Relaxed structures from a DFT study of TiBr4 adsorbed on bare Si(100), with buckled dimers (p(2×2))

They can include metastable forms and reference structures, such as a clean host or a free molecule. Learned potentials proposed many of the starting structures, and made any amorphous part.

A slab (Br4H16Si56Ti), relaxed in r2SCAN+rVV10 with the first 32 atoms held:
77
Lattice="10.8715 0 0 0 10.8715 0 0 0 30" pbc="T T F"
H 0.814 0.797 5.007
H 6.227 0.815 5
H 1.92 1.904 5.007
H 7.338 1.927 5
H 3.515 3.532 5.007
H 8.969 3.509 5
H 4.622 4.638 5.007
H 10.08 4.62 5
H 6.25 6.233 5.007
H 0.791 6.251 5
H 7.356 7.339 5.007
H 1.903 7.362 5
H 3.533 8.945 5
H 8.951 8.968 5.007
H 4.644 10.056 5
H 10.057 10.074 5.007
Si 0 0 5.929
Si 5.436 0 5.929
Si 2.718 2.718 5.929
Si 8.154 2.718 5.929
Si 0 5.436 5.929
Si 5.436 5.436 5.929
Si 2.718 8.154 5.929
Si 8.154 8.154 5.929
Si 4.077 1.359 7.287
Si 9.513 1.359 7.287
Si 1.359 4.077 7.287
Si 6.795 4.077 7.287
Si 4.077 6.795 7.287
Si 9.513 6.795 7.287
Si 1.359 9.513 7.287
Si 6.795 9.513 7.287
Si 8.139 0.021 8.642
Si 5.479 2.682 8.644
Si 10.826 2.756 8.645
Si 2.716 5.446 8.642
Si 8.173 5.41 8.648
Si 0.034 8.114 8.633
Si 5.4 8.19 8.641
Si 2.722 10.868 8.652
Si 1.328 1.383 9.926
Si 4.113 4.072 9.919
Si 6.792 6.81 9.9
Si 9.537 9.513 9.893
Si 6.817 1.357 10.099
Si 9.488 4.069 10.114
Si 1.361 6.764 10.069
Si 4.068 9.534 10.085
Si 2.724 2.733 11.233
Si 5.49 5.421 11.25
Si 8.188 8.141 11.193
Si 10.856 0.004 11.258
Si 2.677 8.173 11.447
Si 5.43 0.024 11.49
Si 0.001 5.421 11.49
Si 8.154 2.693 11.557
Si 4.094 6.727 12.664
Si 9.53 6.951 12.701
Si 6.877 9.426 12.669
Si 9.635 1.288 12.816
Si 4.061 1.508 12.754
Si 1.323 3.903 12.776
Si 6.667 4.08 12.82
Si 1.198 9.488 12.751
Si 2.01 0.667 13.483
Si 3.389 4.667 13.506
Si 7.644 6.026 13.758
Si 5.904 7.613 13.819
Si 8.833 10.147 13.802
Si 0.438 2.232 14.217
Si 4.988 3.136 14.226
Si 10.509 8.485 14.236
Br 4.452 10.095 15.585
Br 7.982 6.422 16.094
Ti 6.283 8.682 16.082
Br 8.08 10.46 16.166
Br 5.524 7.832 18.13

A slab (Br4H16Si56Ti), relaxed in r2SCAN+rVV10 with the first 32 atoms held:
77
Lattice="10.8715 0 0 0 10.8715 0 0 0 30" pbc="T T F"
H 0.814 0.797 5.007
H 6.227 0.815 5
H 1.92 1.904 5.007
H 7.338 1.927 5
H 3.515 3.532 5.007
H 8.969 3.509 5
H 4.622 4.638 5.007
H 10.08 4.62 5
H 6.25 6.233 5.007
H 0.791 6.251 5
H 7.356 7.339 5.007
H 1.903 7.362 5
H 3.533 8.945 5
H 8.951 8.968 5.007
H 4.644 10.056 5
H 10.057 10.074 5.007
Si 0 0 5.929
Si 5.436 0 5.929
Si 2.718 2.718 5.929
Si 8.154 2.718 5.929
Si 0 5.436 5.929
Si 5.436 5.436 5.929
Si 2.718 8.154 5.929
Si 8.154 8.154 5.929
Si 4.077 1.359 7.287
Si 9.513 1.359 7.287
Si 1.359 4.077 7.287
Si 6.795 4.077 7.287
Si 4.077 6.795 7.287
Si 9.513 6.795 7.287
Si 1.359 9.513 7.287
Si 6.795 9.513 7.287
Si 8.131 0.027 8.63
Si 5.462 2.702 8.65
Si 10.846 2.734 8.65
Si 2.72 5.444 8.649
Si 8.175 5.413 8.64
Si 0.036 8.116 8.636
Si 5.392 8.191 8.643
Si 2.721 10.865 8.644
Si 1.353 1.361 9.949
Si 6.783 6.804 9.895
Si 9.529 9.522 9.88
Si 4.097 4.078 9.961
Si 6.801 1.358 10.076
Si 9.499 4.065 10.084
Si 1.38 6.776 10.073
Si 4.035 9.523 10.085
Si 8.16 8.174 11.16
Si 10.87 10.845 11.244
Si 2.72 2.722 11.284
Si 5.481 5.45 11.267
Si 5.377 0.041 11.451
Si 8.152 2.697 11.499
Si 0.035 5.403 11.452
Si 2.679 8.165 11.502
Si 9.497 6.906 12.601
Si 6.832 9.472 12.613
Si 9.679 1.332 12.725
Si 4.112 6.728 12.743
Si 4.071 1.5 12.799
Si 1.341 3.927 12.798
Si 6.668 4.062 12.769
Si 1.224 9.546 12.806
Si 2.017 0.724 13.507
Si 3.405 4.666 13.525
Si 7.719 5.923 13.723
Si 8.669 10.341 13.728
Si 6.031 7.613 13.778
Si 10.285 8.55 14.075
Si 0.404 2.264 14.234
Si 5.029 3.146 14.243
Br 8.479 5.782 15.934
Br 8.121 0.131 15.96
Br 5.929 8.21 16.037
Ti 8.743 8.492 16.02
Br 10.137 8.369 17.902

A slab (Br4H16Si56Ti), relaxed in r2SCAN+rVV10 with the first 32 atoms held:
77
Lattice="10.8715 0 0 0 10.8715 0 0 0 30" pbc="T T F"
H 0.814 0.797 5.007
H 6.227 0.815 5
H 1.92 1.904 5.007
H 7.338 1.927 5
H 3.515 3.532 5.007
H 8.969 3.509 5
H 4.622 4.638 5.007
H 10.08 4.62 5
H 6.25 6.233 5.007
H 0.791 6.251 5
H 7.356 7.339 5.007
H 1.903 7.362 5
H 3.533 8.945 5
H 8.951 8.968 5.007
H 4.644 10.056 5
H 10.057 10.074 5.007
Si 0 0 5.929
Si 5.436 0 5.929
Si 2.718 2.718 5.929
Si 8.154 2.718 5.929
Si 0 5.436 5.929
Si 5.436 5.436 5.929
Si 2.718 8.154 5.929
Si 8.154 8.154 5.929
Si 4.077 1.359 7.287
Si 9.513 1.359 7.287
Si 1.359 4.077 7.287
Si 6.795 4.077 7.287
Si 4.077 6.795 7.287
Si 9.513 6.795 7.287
Si 1.359 9.513 7.287
Si 6.795 9.513 7.287
Si 8.143 0.011 8.643
Si 5.478 2.679 8.646
Si 10.826 2.764 8.642
Si 2.707 5.447 8.643
Si 8.172 5.418 8.642
Si 0.04 8.111 8.646
Si 5.394 8.196 8.638
Si 2.725 10.865 8.647
Si 1.333 1.385 9.907
Si 4.094 4.063 9.91
Si 6.779 6.811 9.888
Si 9.527 9.495 9.91
Si 6.822 1.345 10.096
Si 9.498 4.092 10.107
Si 1.373 6.768 10.095
Si 4.059 9.53 10.092
Si 10.868 0.001 11.236
Si 2.717 2.723 11.236
Si 5.467 5.42 11.216
Si 8.17 8.122 11.216
Si 5.431 0.01 11.491
Si 8.159 2.712 11.518
Si 0.007 5.431 11.518
Si 2.708 8.159 11.491
Si 6.665 4.105 12.747
Si 4.177 6.741 12.71
Si 9.485 6.925 12.748
Si 6.848 9.412 12.711
Si 9.677 1.366 12.786
Si 4.076 1.509 12.753
Si 1.353 3.914 12.786
Si 1.21 9.514 12.754
Si 2.034 0.686 13.512
Si 3.428 4.679 13.507
Si 8.91 10.162 13.507
Si 7.706 5.883 13.892
Si 5.994 7.595 13.959
Si 5.029 3.142 14.196
Si 10.448 8.561 14.196
Si 0.456 2.263 14.254
Br 3.642 9.96 15.902
Br 8.336 5.252 15.954
Ti 5.278 8.314 16.269
Br 4.49 6.291 17.098
Br 7.304 9.09 17.1

A slab (Br4H16Si56Ti), relaxed in r2SCAN+rVV10 with the first 32 atoms held:
77
Lattice="10.8715 0 0 0 10.8715 0 0 0 30" pbc="T T F"
H 0.814 0.797 5.007
H 6.227 0.815 5
H 1.92 1.904 5.007
H 7.338 1.927 5
H 3.515 3.532 5.007
H 8.969 3.509 5
H 4.622 4.638 5.007
H 10.08 4.62 5
H 6.25 6.233 5.007
H 0.791 6.251 5
H 7.356 7.339 5.007
H 1.903 7.362 5
H 3.533 8.945 5
H 8.951 8.968 5.007
H 4.644 10.056 5
H 10.057 10.074 5.007
Si 0 0 5.929
Si 5.436 0 5.929
Si 2.718 2.718 5.929
Si 8.154 2.718 5.929
Si 0 5.436 5.929
Si 5.436 5.436 5.929
Si 2.718 8.154 5.929
Si 8.154 8.154 5.929
Si 4.077 1.359 7.287
Si 9.513 1.359 7.287
Si 1.359 4.077 7.287
Si 6.795 4.077 7.287
Si 4.077 6.795 7.287
Si 9.513 6.795 7.287
Si 1.359 9.513 7.287
Si 6.795 9.513 7.287
Si 8.129 0.017 8.633
Si 5.46 2.684 8.65
Si 10.827 2.777 8.646
Si 2.708 5.436 8.642
Si 8.165 5.437 8.649
Si 0.047 8.095 8.639
Si 2.74 10.854 8.633
Si 5.417 8.184 8.657
Si 1.365 1.394 9.872
Si 4.081 4.064 9.934
Si 9.51 9.477 9.863
Si 6.79 6.799 9.957
Si 6.805 1.35 10.09
Si 9.499 4.132 10.11
Si 1.371 6.742 10.098
Si 4.064 9.521 10.086
Si 0.001 10.868 11.104
Si 2.698 2.712 11.253
Si 5.428 5.43 11.271
Si 8.183 8.166 11.266
Si 5.415 0.016 11.497
Si 8.118 2.782 11.475
Si 2.75 8.088 11.463
Si 0.003 5.441 11.582
Si 9.619 1.313 12.57
Si 1.234 9.526 12.557
Si 4.109 1.58 12.746
Si 6.766 9.352 12.72
Si 1.446 3.96 12.819
Si 6.613 4.064 12.816
Si 4.177 6.708 12.777
Si 9.511 6.974 12.864
Si 7.419 6.144 13.528
Si 2.237 0.445 13.62
Si 8.662 10.378 13.656
Si 0.467 2.103 14.011
Si 3.298 4.856 13.983
Si 5.842 7.712 14.149
Si 10.445 8.838 14.104
Si 5 3.133 14.324
Ti 0.086 0.184 15.627
Br 2.61 10.416 15.784
Br 8.338 0.294 15.863
Br 2.527 5.622 15.971
Br 0.188 0.871 17.877

A slab (Br4H16Si56Ti), relaxed in r2SCAN+rVV10 with the first 32 atoms held:
77
Lattice="10.8715 0 0 0 10.8715 0 0 0 30" pbc="T T F"
H 0.814 0.797 5.007
H 6.227 0.815 5
H 1.92 1.904 5.007
H 7.338 1.927 5
H 3.515 3.532 5.007
H 8.969 3.509 5
H 4.622 4.638 5.007
H 10.08 4.62 5
H 6.25 6.233 5.007
H 0.791 6.251 5
H 7.356 7.339 5.007
H 1.903 7.362 5
H 3.533 8.945 5
H 8.951 8.968 5.007
H 4.644 10.056 5
H 10.057 10.074 5.007
Si 0 0 5.929
Si 5.436 0 5.929
Si 2.718 2.718 5.929
Si 8.154 2.718 5.929
Si 0 5.436 5.929
Si 5.436 5.436 5.929
Si 2.718 8.154 5.929
Si 8.154 8.154 5.929
Si 4.077 1.359 7.287
Si 9.513 1.359 7.287
Si 1.359 4.077 7.287
Si 6.795 4.077 7.287
Si 4.077 6.795 7.287
Si 9.513 6.795 7.287
Si 1.359 9.513 7.287
Si 6.795 9.513 7.287
Si 8.136 0.015 8.646
Si 5.479 2.678 8.643
Si 10.832 2.755 8.643
Si 2.705 5.445 8.645
Si 8.164 5.429 8.642
Si 0.038 8.113 8.644
Si 5.401 8.198 8.648
Si 2.731 10.855 8.637
Si 1.344 1.362 9.9
Si 4.095 4.06 9.906
Si 6.785 6.814 9.916
Si 9.52 9.488 9.907
Si 6.808 1.344 10.104
Si 9.491 4.094 10.086
Si 1.377 6.782 10.097
Si 4.058 9.538 10.094
Si 10.844 0.014 11.214
Si 2.719 2.703 11.219
Si 5.425 5.446 11.227
Si 8.118 8.195 11.248
Si 8.15 2.735 11.5
Si 0.013 5.42 11.49
Si 2.74 8.14 11.501
Si 5.429 10.87 11.51
Si 9.65 1.351 12.723
Si 1.379 3.923 12.733
Si 6.638 4.115 12.718
Si 9.45 6.891 12.713
Si 1.276 9.575 12.716
Si 4.097 1.528 12.772
Si 4.259 6.819 12.78
Si 6.782 9.368 12.767
Si 2.018 0.772 13.506
Si 3.425 4.766 13.48
Si 7.479 6.067 13.757
Si 8.556 10.466 13.85
Si 10.297 8.784 13.932
Si 0.412 2.304 14.178
Si 5.006 3.202 14.194
Si 5.853 7.77 14.295
Ti 10.101 6.974 15.599
Br 1.404 6.131 15.734
Br 7.964 0.303 15.898
Br 8.338 5.163 15.859
Br 9.7 8.252 17.491

A slab (Br4H16Si56Ti, net moment 1 μB), relaxed in r2SCAN+rVV10 with the first 32 atoms held:
77
Lattice="10.8715 0 0 0 10.8715 0 0 0 30" pbc="T T F"
H 0.814 0.797 5.007
H 6.227 0.815 5
H 1.92 1.904 5.007
H 7.338 1.927 5
H 3.515 3.532 5.007
H 8.969 3.509 5
H 4.622 4.638 5.007
H 10.08 4.62 5
H 6.25 6.233 5.007
H 0.791 6.251 5
H 7.356 7.339 5.007
H 1.903 7.362 5
H 3.533 8.945 5
H 8.951 8.968 5.007
H 4.644 10.056 5
H 10.057 10.074 5.007
Si 0 0 5.929
Si 5.436 0 5.929
Si 2.718 2.718 5.929
Si 8.154 2.718 5.929
Si 0 5.436 5.929
Si 5.436 5.436 5.929
Si 2.718 8.154 5.929
Si 8.154 8.154 5.929
Si 4.077 1.359 7.287
Si 9.513 1.359 7.287
Si 1.359 4.077 7.287
Si 6.795 4.077 7.287
Si 4.077 6.795 7.287
Si 9.513 6.795 7.287
Si 1.359 9.513 7.287
Si 6.795 9.513 7.287
Si 8.131 0.025 8.631
Si 2.719 5.445 8.648
Si 8.175 5.414 8.636
Si 0.036 8.116 8.638
Si 5.392 8.191 8.642
Si 2.724 10.863 8.646
Si 5.461 2.701 8.65
Si 10.847 2.735 8.65
Si 1.355 1.361 9.949
Si 6.783 6.803 9.89
Si 9.525 9.517 9.884
Si 4.093 4.077 9.958
Si 6.801 1.354 10.077
Si 9.501 4.072 10.081
Si 1.381 6.777 10.076
Si 4.042 9.524 10.09
Si 8.154 8.167 11.162
Si 10.867 10.845 11.24
Si 2.718 2.721 11.283
Si 5.476 5.449 11.257
Si 5.387 0.033 11.465
Si 8.155 2.703 11.487
Si 0.035 5.409 11.457
Si 2.687 8.162 11.505
Si 9.494 6.909 12.603
Si 6.849 9.467 12.635
Si 9.677 1.342 12.717
Si 6.655 4.054 12.749
Si 4.122 6.725 12.744
Si 4.066 1.497 12.798
Si 1.351 3.938 12.796
Si 1.221 9.538 12.798
Si 2.007 0.725 13.51
Si 3.413 4.67 13.526
Si 7.725 5.893 13.709
Si 8.719 10.325 13.717
Si 6.047 7.599 13.79
Si 10.31 8.558 14.072
Si 0.403 2.273 14.218
Si 5.033 3.14 14.244
Br 8.489 5.615 15.908
Br 8.233 0.021 15.981
Br 5.947 8.14 16.068
Ti 8.736 8.31 16.115
Br 9.985 8.198 18.096
